Relaxed structures from a DFT study of Al on Si's site next to In on Si's site in Si (Fd-3m)

They can include metastable forms, forms that only their symmetry keeps from distorting, and reference structures, such as a clean host or a free molecule. Many lattices were held, and may come from another functional. Learned potentials proposed many of the starting structures, and made any amorphous part.

A supercell with the defect (1 Al, 1 In and 214 Si atoms), relaxed in r2SCAN:
216
Lattice="16.3327 0 0 0 0 16.3327 0 -16.3327 0" pbc="T T T"
Si 0.682 -15.651 0.681
Si 11.573 -15.654 0.671
Si 6.137 -15.647 0.685
Si 3.408 -12.922 0.683
Si 8.851 -12.93 0.676
Si 14.292 -12.936 0.671
Si 0.683 -10.207 0.681
Si 6.125 -10.206 0.683
Si 11.568 -10.212 0.676
Si 3.402 -7.483 0.691
Si 8.844 -7.487 0.683
Si 14.285 -7.498 0.683
Si 0.679 -4.767 0.685
Si 6.121 -4.763 0.691
Si 11.561 -4.77 0.684
Si 3.405 -2.041 0.686
Si 8.845 -2.042 0.682
Si 14.288 -2.044 0.68
Si 4.771 -14.284 2.038
Si 10.212 -14.292 2.032
Si 15.653 -14.288 2.037
Si 2.047 -11.553 2.034
Si 7.489 -11.568 2.038
Si 12.931 -11.573 2.032
Si 15.648 -8.85 2.037
Si 4.765 -8.842 2.046
Si 10.207 -8.849 2.039
Si 7.481 -6.125 2.046
Si 12.924 -6.133 2.038
Si 10.192 -3.408 2.033
Si 15.65 -3.404 2.041
Si 2.044 -0.677 2.041
Si 7.491 -0.679 2.036
Si 12.927 -0.681 2.036
Si 2.04 -6.119 2.051
Si 4.76 -3.4 2.051
Si 3.407 -15.644 3.394
Si 8.842 -15.647 3.39
Si 14.288 -15.65 3.397
Si 0.68 -12.904 3.377
Si 6.125 -12.923 3.402
Si 11.568 -12.93 3.394
Si 3.401 -10.197 3.407
Si 8.844 -10.206 3.402
Si 14.286 -10.205 3.391
Si 0.678 -7.491 3.398
Si 6.118 -7.48 3.409
Si 11.562 -7.487 3.403
Si 3.392 -4.752 3.419
Si 8.836 -4.763 3.407
Si 14.282 -4.768 3.394
Si 0.676 -2.037 3.399
Si 6.133 -2.037 3.394
Si 11.541 -2.04 3.376
Si 2.047 -14.25 4.722
Si 15.653 -11.551 4.745
Si 12.887 -3.408 4.72
Si 4.782 -0.67 4.746
Si 10.189 -0.68 4.744
Si 7.49 -14.285 4.756
Si 12.927 -14.287 4.757
Si 4.765 -11.558 4.762
Si 10.208 -11.568 4.756
Si 12.925 -8.85 4.756
Si 2.04 -8.836 4.77
Si 7.481 -8.842 4.763
Si 4.755 -6.116 4.772
Si 10.198 -6.126 4.762
Si 15.641 -6.134 4.753
Si 2.027 -3.383 4.782
Si 7.476 -3.4 4.768
Si 15.65 -0.677 4.759
Si 0.684 -15.592 6.065
Si 6.133 -15.644 6.12
Si 11.539 -15.647 6.096
Si 3.407 -12.92 6.12
Si 8.844 -12.922 6.119
Si 14.288 -12.903 6.098
Si 0.679 -10.203 6.123
Si 6.12 -10.197 6.126
Si 11.562 -10.206 6.12
Si 3.39 -7.467 6.137
Si 8.836 -7.483 6.126
Si 14.282 -7.493 6.122
Si 0.654 -4.764 6.122
Si 6.108 -4.752 6.135
Si 11.559 -4.769 6.12
Si 3.416 -2.011 6.111
Si 8.842 -2.041 6.122
Si 14.226 -2.042 6.062
Si 15.657 -14.25 7.442
Si 15.465 -3.479 7.408
Si 12.884 -0.683 7.441
Si 2.134 -0.503 7.393
Si 4.805 -14.25 7.48
Si 10.2 -14.287 7.478
Si 2.045 -11.562 7.482
Si 7.493 -11.553 7.48
Si 12.928 -11.562 7.478
Si 10.193 -8.854 7.481
Si 4.757 -8.836 7.488
Si 15.65 -8.846 7.484
Si 12.889 -6.164 7.482
Si 2.023 -6.103 7.504
Si 7.476 -6.119 7.487
Si 4.745 -3.383 7.5
Si 10.201 -3.406 7.482
Si 7.486 -0.677 7.483
Si 14.258 -15.621 8.72
In 0.796 -2.145 8.731
Si 8.847 -15.651 8.845
Si 3.462 -15.592 8.843
Si 0.685 -12.924 8.842
Si 6.15 -12.904 8.847
Si 11.562 -12.924 8.836
Si 3.404 -10.203 8.848
Si 8.846 -10.207 8.844
Si 14.289 -10.209 8.845
Si 6.129 -7.491 8.85
Si 11.543 -7.511 8.849
Si 8.842 -4.767 8.848
Si 14.228 -4.821 8.85
Si 11.561 -2.046 8.843
Si 0.675 -7.488 8.852
Si 3.405 -4.764 8.874
Si 6.128 -2.037 8.852
Si 7.49 -14.288 10.207
Si 12.931 -14.294 10.183
Si 2.085 -14.25 10.203
Si 4.782 -11.551 10.207
Si 10.207 -11.568 10.206
Si 15.657 -11.567 10.203
Si 7.49 -8.85 10.212
Si 12.928 -8.851 10.207
Si 2.043 -8.846 10.21
Si 4.774 -6.134 10.219
Si 10.19 -6.143 10.208
Si 15.649 -6.128 10.211
Si 7.486 -3.404 10.21
Si 12.885 -3.443 10.209
Si 4.768 -0.677 10.21
Si 10.205 -0.684 10.204
Si 2.12 -3.479 10.395
Al 15.451 -0.493 10.408
Si 11.586 -15.669 11.556
Si 0.807 -15.621 11.602
Si 6.13 -15.65 11.572
Si 14.308 -12.951 11.552
Si 3.429 -12.903 11.572
Si 8.856 -12.936 11.568
Si 0.682 -10.209 11.571
Si 6.136 -10.205 11.574
Si 11.576 -10.219 11.568
Si 3.405 -7.493 11.578
Si 8.844 -7.498 11.575
Si 14.288 -7.491 11.572
Si 0.677 -4.821 11.632
Si 6.134 -4.768 11.578
Si 11.539 -4.791 11.574
Si 14.244 -2.16 11.616
Si 3.465 -2.042 11.634
Si 8.847 -2.044 11.571
Si 4.771 -14.287 12.933
Si 10.223 -14.301 12.921
Si 15.677 -14.294 12.929
Si 2.049 -11.562 12.932
Si 7.495 -11.573 12.929
Si 12.941 -11.587 12.919
Si 4.771 -8.85 12.935
Si 10.213 -8.857 12.929
Si 15.653 -8.851 12.932
Si 7.49 -6.133 12.936
Si 12.926 -6.131 12.933
Si 10.2 -3.41 12.935
Si 7.491 -0.681 12.933
Si 12.921 -0.71 12.939
Si 2.045 -6.164 12.971
Si 4.807 -3.408 12.973
Si 15.651 -3.443 12.975
Si 2.086 -0.683 12.976
Si 8.856 -15.654 14.287
Si 14.303 -15.669 14.273
Si 3.431 -15.647 14.321
Si 0.691 -12.924 14.298
Si 6.133 -12.93 14.292
Si 11.577 -12.939 14.283
Si 3.407 -10.206 14.298
Si 8.851 -10.212 14.292
Si 14.292 -10.219 14.284
Si 0.678 -7.511 14.317
Si 6.124 -7.487 14.298
Si 11.568 -7.495 14.292
Si 3.407 -4.769 14.301
Si 8.844 -4.77 14.299
Si 14.285 -4.791 14.32
Si 11.555 -2.051 14.305
Si 0.684 -2.046 14.299
Si 6.151 -2.04 14.319
Si 7.495 -14.292 15.647
Si 12.939 -14.301 15.637
Si 10.214 -11.575 15.646
Si 12.931 -8.857 15.647
Si 2.05 -14.287 15.66
Si 4.771 -11.568 15.652
Si 15.653 -11.568 15.653
Si 2.046 -8.854 15.666
Si 7.488 -8.849 15.653
Si 4.765 -6.126 15.662
Si 10.208 -6.132 15.652
Si 15.652 -6.143 15.67
Si 2.045 -3.406 15.659
Si 7.494 -3.408 15.668
Si 12.925 -3.41 15.66
Si 4.783 -0.68 15.671
Si 10.203 -0.684 15.657
Si 15.656 -0.684 15.655

A supercell with the defect (1 In and 215 Si atoms, charge -1), relaxed in r2SCAN:
216
Lattice="16.3327 0 0 0 0 16.3327 0 -16.3327 0" pbc="T T T"
Si 0.681 -15.652 0.68
Si 6.133 -15.65 0.69
Si 11.568 -15.652 0.681
Si 3.403 -12.93 0.682
Si 8.848 -12.929 0.68
Si 14.29 -12.93 0.681
Si 0.682 -10.2 0.69
Si 6.125 -10.208 0.681
Si 11.568 -10.209 0.68
Si 3.403 -7.485 0.68
Si 8.847 -7.486 0.68
Si 14.289 -7.494 0.689
Si 0.681 -4.765 0.681
Si 6.124 -4.765 0.68
Si 11.569 -4.764 0.681
Si 3.403 -2.043 0.681
Si 8.838 -2.043 0.689
Si 14.291 -2.042 0.68
Si 4.764 -14.29 2.043
Si 10.208 -14.289 2.04
Si 15.652 -14.291 2.042
Si 2.043 -11.569 2.043
Si 7.486 -11.569 2.042
Si 12.929 -11.568 2.04
Si 4.764 -8.847 2.042
Si 10.208 -8.846 2.041
Si 15.652 -8.847 2.041
Si 2.043 -6.125 2.04
Si 7.486 -6.125 2.041
Si 12.929 -6.125 2.042
Si 4.764 -3.404 2.04
Si 10.208 -3.404 2.042
Si 15.653 -3.403 2.041
Si 2.042 -0.681 2.042
Si 7.486 -0.681 2.041
Si 12.93 -0.68 2.041
Si 3.403 -15.652 3.404
Si 8.838 -15.65 3.394
Si 14.29 -15.652 3.404
Si 0.681 -12.93 3.404
Si 6.123 -12.93 3.404
Si 11.568 -12.93 3.402
Si 3.403 -10.21 3.404
Si 8.847 -10.208 3.403
Si 14.289 -10.2 3.395
Si 0.682 -7.495 3.395
Si 6.125 -7.486 3.403
Si 11.568 -7.485 3.404
Si 3.403 -4.765 3.402
Si 8.848 -4.765 3.404
Si 14.29 -4.765 3.402
Si 0.68 -2.042 3.404
Si 6.133 -2.044 3.395
Si 11.568 -2.043 3.402
Si 15.651 -11.552 4.746
Si 15.653 -6.142 4.745
Si 4.781 -0.682 4.746
Si 10.19 -0.68 4.745
Si 2.037 -14.296 4.768
Si 7.484 -14.29 4.764
Si 12.928 -14.289 4.763
Si 4.762 -11.571 4.766
Si 10.208 -11.569 4.764
Si 2.043 -8.848 4.764
Si 7.486 -8.847 4.764
Si 12.929 -8.846 4.763
Si 4.764 -6.125 4.764
Si 10.21 -6.123 4.765
Si 2.044 -3.405 4.763
Si 7.487 -3.404 4.763
Si 12.935 -3.398 4.767
Si 15.652 -0.681 4.765
Si 0.676 -15.656 6.134
Si 6.124 -15.652 6.125
Si 11.542 -15.657 6.099
Si 3.399 -12.934 6.128
Si 8.845 -12.93 6.124
Si 14.295 -12.905 6.1
Si 0.681 -10.209 6.125
Si 6.123 -10.21 6.124
Si 11.568 -10.207 6.125
Si 3.403 -7.488 6.124
Si 8.848 -7.485 6.124
Si 14.29 -7.486 6.125
Si 0.676 -4.79 6.099
Si 6.125 -4.765 6.124
Si 11.571 -4.762 6.127
Si 3.427 -2.037 6.1
Si 8.846 -2.043 6.125
Si 14.294 -2.039 6.133
Si 4.759 -14.296 7.491
Si 10.206 -14.289 7.483
Si 15.634 -14.263 7.458
Si 2.037 -11.574 7.491
Si 7.484 -11.569 7.485
Si 12.928 -11.568 7.483
Si 4.764 -8.848 7.485
Si 10.208 -8.846 7.484
Si 15.652 -8.847 7.486
Si 2.044 -6.126 7.483
Si 7.487 -6.125 7.484
Si 12.935 -6.121 7.49
Si 4.765 -3.405 7.483
Si 10.212 -3.398 7.49
Si 15.671 -3.432 7.456
Si 2.069 -0.698 7.458
Si 7.486 -0.681 7.486
Si 12.901 -0.662 7.456
Si 8.847 -15.652 8.847
Si 14.198 -15.561 8.756
Si 6.124 -12.93 8.847
Si 3.403 -10.209 8.847
Si 8.838 -10.2 8.845
Si 14.29 -10.209 8.847
Si 0.681 -7.486 8.847
Si 6.133 -7.495 8.845
Si 11.568 -7.486 8.846
Si 8.847 -4.765 8.846
Si 14.294 -4.756 8.849
Si 0.771 -2.134 8.756
Si 6.124 -2.043 8.847
Si 11.577 -2.038 8.849
Si 3.393 -15.656 8.851
Si 0.676 -12.94 8.851
Si 11.542 -12.904 8.851
Si 3.428 -4.79 8.851
Si 2.069 -14.263 10.226
Si 7.486 -14.291 10.208
Si 12.901 -14.261 10.19
Si 4.781 -11.552 10.209
Si 10.19 -11.551 10.207
Si 15.652 -11.571 10.208
Si 2.042 -8.847 10.208
Si 7.486 -8.847 10.208
Si 12.93 -8.846 10.208
Si 4.782 -6.142 10.207
Si 10.191 -6.142 10.209
Si 15.653 -6.123 10.207
Si 2.071 -3.432 10.189
Si 7.486 -3.403 10.208
Si 12.902 -3.43 10.224
Si 4.762 -0.681 10.208
Si 10.21 -0.68 10.207
In 15.653 -0.68 10.208
Si 6.124 -15.652 11.57
Si 11.577 -15.655 11.566
Si 3.427 -12.905 11.565
Si 8.846 -12.93 11.57
Si 14.294 -12.939 11.566
Si 0.68 -10.209 11.57
Si 6.133 -10.2 11.571
Si 11.568 -10.208 11.57
Si 3.403 -7.486 11.57
Si 8.838 -7.494 11.571
Si 14.291 -7.485 11.569
Si 0.678 -4.756 11.566
Si 6.125 -4.765 11.57
Si 11.544 -4.788 11.564
Si 3.394 -2.039 11.566
Si 8.848 -2.042 11.569
Si 0.772 -15.561 11.662
Si 14.199 -2.134 11.661
Si 4.765 -14.289 12.932
Si 10.212 -14.295 12.925
Si 2.044 -11.568 12.932
Si 7.487 -11.568 12.931
Si 12.935 -11.573 12.926
Si 4.764 -8.846 12.931
Si 10.208 -8.847 12.931
Si 15.653 -8.846 12.93
Si 2.038 -6.12 12.925
Si 7.486 -6.125 12.931
Si 12.929 -6.125 12.931
Si 4.76 -3.398 12.926
Si 10.208 -3.404 12.931
Si 7.486 -0.68 12.93
Si 15.671 -14.261 12.959
Si 15.636 -3.43 12.958
Si 2.071 -0.662 12.959
Si 12.902 -0.697 12.958
Si 3.428 -15.657 14.318
Si 8.847 -15.652 14.292
Si 14.294 -15.655 14.283
Si 0.676 -12.904 14.318
Si 6.125 -12.93 14.292
Si 11.571 -12.933 14.289
Si 3.403 -10.207 14.292
Si 8.848 -10.209 14.292
Si 14.29 -10.208 14.292
Si 0.681 -7.486 14.292
Si 6.124 -7.485 14.292
Si 11.569 -7.486 14.291
Si 3.4 -4.762 14.289
Si 8.846 -4.764 14.291
Si 14.296 -4.788 14.316
Si 0.678 -2.038 14.283
Si 6.125 -2.043 14.292
Si 11.544 -2.037 14.316
Si 12.935 -14.295 15.648
Si 2.038 -3.398 15.648
Si 15.653 -0.68 15.65
Si 2.044 -14.289 15.654
Si 7.487 -14.289 15.652
Si 4.764 -11.569 15.652
Si 10.21 -11.57 15.65
Si 15.653 -11.551 15.67
Si 2.043 -8.846 15.652
Si 7.486 -8.846 15.652
Si 12.929 -8.847 15.652
Si 4.762 -6.123 15.65
Si 10.209 -6.124 15.651
Si 15.652 -6.142 15.669
Si 7.486 -3.404 15.652
Si 12.929 -3.404 15.652
Si 4.782 -0.68 15.67
Si 10.191 -0.681 15.669
